Relaxed structures: CaSi on InGaAs2(001)

The contact is strained to fit the semiconductor's face, in one or more orientations, and the learned potential PET-MAD chose the terminations. DFT then relaxed each cell, with the semiconductor's middle held.

A periodic cell with two interfaces (As37Ca26Ga16In16Si18), relaxed in r2SCAN:
113
Lattice="4.1541 4.1541 0 -8.3083 8.3083 0 -2.2297 0.9694 41.0021" pbc="T T T"
As -2.077 4.154 0
As 2.077 4.154 0
As -6.231 8.308 0
As -2.077 8.308 0
In -2.077 2.077 1.597
In -6.231 6.231 1.597
In -2.077 6.231 1.597
In -6.231 10.385 1.597
As 0 2.077 3.195
As -4.154 6.231 3.195
As 0 6.231 3.195
As -4.154 10.385 3.195
Ga -4.154 4.154 4.557
Ga 0 4.154 4.557
Ga -8.308 8.308 4.557
Ga -4.154 8.308 4.557
As -2.077 4.146 5.876
As -6.244 8.275 5.926
As -2.077 8.361 5.905
As 2.083 4.139 5.964
In -2.144 6.244 7.412
In -2.017 2.124 7.526
In -6.313 6.224 7.595
In -6.175 10.323 7.558
As -0.047 6.21 9.034
As -4.113 6.304 9.095
As 0.027 2.063 9.233
As -4.209 10.16 9.314
Ga -3.504 4.167 10.225
Ga -4.997 12.309 10.24
Ga 0.778 4.224 10.36
Ca -6.074 7.045 11.043
Ca -1.927 6.296 11.351
Ca -1.741 2.383 11.795
As -5.029 4.674 12.455
As -8.423 8.109 12.632
As 0.129 4.585 12.785
Ca -6.611 10.258 13.215
As -4.553 8.174 13.982
Ga -3.581 5.877 14.083
Ca -2.771 10.412 14.438
Ca -0.501 7.05 14.726
Ca 2.44 4.641 14.955
Si 0.409 2.446 16.138
Si -2.458 5.2 16.184
Si -5.247 7.951 16.277
Si -1.984 2.906 16.633
Si -4.829 5.543 16.696
Si -7.578 8.404 16.754
Ca 0.085 4.962 17.911
Ca -2.7 7.747 17.884
Ca -5.442 10.521 17.895
Ca -0.447 1.666 19.067
Ca -3.256 4.394 19.112
Ca -6.014 7.192 19.11
Si -1.173 6.483 20.246
Si 1.641 3.748 20.313
Si -3.928 9.282 20.304
Si -0.686 4.178 20.914
Si -3.498 6.946 20.871
Si -6.245 9.735 20.922
Ca -2.749 2.083 22.12
Ca -1.43 9.032 22.07
Ca -4.178 11.804 22.141
Ca -1.929 5.646 23.32
Ca -4.746 8.467 23.296
Ca 0.783 2.981 23.448
Si -4.118 3.674 24.196
Si -1.158 0.797 24.391
Si -6.821 6.371 24.517
Si -2.225 8.185 25.007
Si -4.965 10.974 25.18
Si 1.072 6.024 25.426
As -0.703 4.278 25.635
Ca -4.186 5.947 26.078
Ca -7.051 8.951 26.298
Ca -1.151 6.669 27.358
Ca -6.497 12.259 27.491
Ca -3.013 9.889 27.732
Ca -1.951 3.248 28.103
As -4.944 7.903 28.062
As -4.368 4.71 28.908
As -8.414 9.568 28.927
As -0.019 5.058 29.357
Ca -6.016 9.26 30.242
In -4.185 6.773 30.431
In -4.171 11.414 30.413
In -0.146 7.099 30.859
In -0.136 3.069 30.958
As -6.305 7.22 32.245
As -2.311 7.184 32.285
As -6.214 11.373 32.36
As -2.244 3.048 32.46
Ga -2.274 9.29 33.643
Ga -2.263 5.156 33.742
Ga -6.312 9.276 33.719
Ga 1.932 5.114 33.772
As -4.361 5.125 35.056
As -0.171 5.127 35.088
As -8.418 9.271 35.071
As -4.273 9.281 35.093
In -0.153 3.046 36.679
In -4.307 7.201 36.679
In -0.153 7.201 36.679
In -4.307 11.355 36.679
As -2.23 3.046 38.277
As -6.384 7.201 38.277
As -2.23 7.201 38.277
As -6.384 11.355 38.277
Ga -2.23 5.123 39.639
Ga 1.924 5.124 39.639
Ga -6.384 9.278 39.639
Ga -2.23 9.278 39.639

A periodic cell with two interfaces (As36Ca23Ga16In16Si16), relaxed in r2SCAN:
107
Lattice="4.1541 4.1541 0 -8.3083 8.3083 0 -3.4766 3.144 38.9304" pbc="T T T"
As -2.077 4.154 0
As 2.077 4.154 0
As -6.231 8.308 0
As -2.077 8.308 0
In -2.077 2.077 1.597
In -6.231 6.231 1.597
In -2.077 6.231 1.597
In -6.231 10.385 1.597
As 0 2.077 3.195
As -4.154 6.231 3.195
As 0 6.231 3.195
As -4.154 10.385 3.195
Ga -4.154 4.154 4.557
Ga 0 4.154 4.557
Ga -8.308 8.308 4.557
Ga -4.154 8.308 4.557
As -2.117 4.202 5.934
As 2.083 4.18 5.877
As -6.193 8.199 5.909
As -2.077 8.309 5.967
In -6.085 10.345 7.344
In 1.958 6.25 7.493
In -2.12 6.254 7.63
In -6.051 6.192 7.658
As 0.085 2.044 8.769
As -4.11 10.459 9.089
As -0.046 6.317 9.171
As -4.121 6.267 9.543
Ga 0.073 4.026 10.155
Ga -8.475 8.46 10.243
Ga -4.456 8.517 10.528
Ca -1.668 6.016 11.518
As 1.971 4.588 11.586
Ga -1.273 2.761 11.874
As -6.573 8.427 11.891
Ca -5.148 5.774 12.487
As -3.287 8.173 13.004
Ca -4.751 10.991 12.963
As -3.292 3.602 13.127
Si -7.847 9.92 13.3
Ca 2.287 5.693 14.823
Ca -5.841 8.347 14.92
Ca -1.445 7.046 15.043
Si -2.939 9.69 15.02
Si -7.056 11.15 15.13
Si -2.887 4.442 15.331
Si -3.414 8.402 16.992
Si -7.584 9.768 17.049
Ca -4.758 11.15 16.977
Ca -0.523 4.182 17.11
Ca -4.753 5.641 17.147
Si 0.75 7.047 17.102
Ca -1.623 6.965 19.05
Ca -5.81 8.366 19.016
Si -2.979 9.681 18.992
Si -2.945 4.166 19.084
Si -7.048 11.083 19.058
Ca -5.758 13.9 19.155
Si -3.497 8.231 20.802
Si -7.516 9.798 21.042
Ca -4.846 5.63 21.111
Si 0.692 7.019 21.1
Ca -0.593 4.227 21.183
Ca -4.526 11.081 21.179
Si -6.982 11.094 22.92
Si -3.032 4.104 23.098
Ca -1.81 7.129 23.272
Ca -9.842 9.751 23.289
Ca -5.273 8.682 23.486
As -2.587 10.183 23.477
Si -4.454 5.781 24.176
Ca -7.682 11.489 25.761
Ca -7.466 7.306 26.025
Ca -3.375 3.395 26.097
As -1.319 5.51 26.09
As -5.525 13.433 26.3
As -5.455 9.523 26.516
Ca -3.433 7.347 26.642
In -1.443 9.415 28.465
In -1.339 5.018 28.687
In -9.65 10.466 28.667
In -5.629 8.189 28.867
Ca -5.57 11.396 28.944
As -3.514 5.265 30.227
As -3.521 9.34 30.234
As -7.664 9.358 30.224
As -7.516 13.574 30.221
Ga -3.442 7.294 31.642
Ga 0.683 7.351 31.607
Ga -3.493 11.402 31.688
Ga -7.634 11.482 31.673
As -5.547 7.295 32.997
As -1.372 7.3 33.01
As -9.713 11.46 32.995
As -5.57 11.452 33.027
In -1.399 5.221 34.608
In -5.554 9.375 34.608
In -1.399 9.375 34.608
In -5.554 13.529 34.608
As -3.477 5.221 36.205
As -7.631 9.375 36.205
As -3.477 9.375 36.205
As -7.631 13.529 36.205
Ga -3.477 7.298 37.568
Ga 0.678 7.298 37.568
Ga -7.631 11.452 37.568
Ga -3.477 11.452 37.568
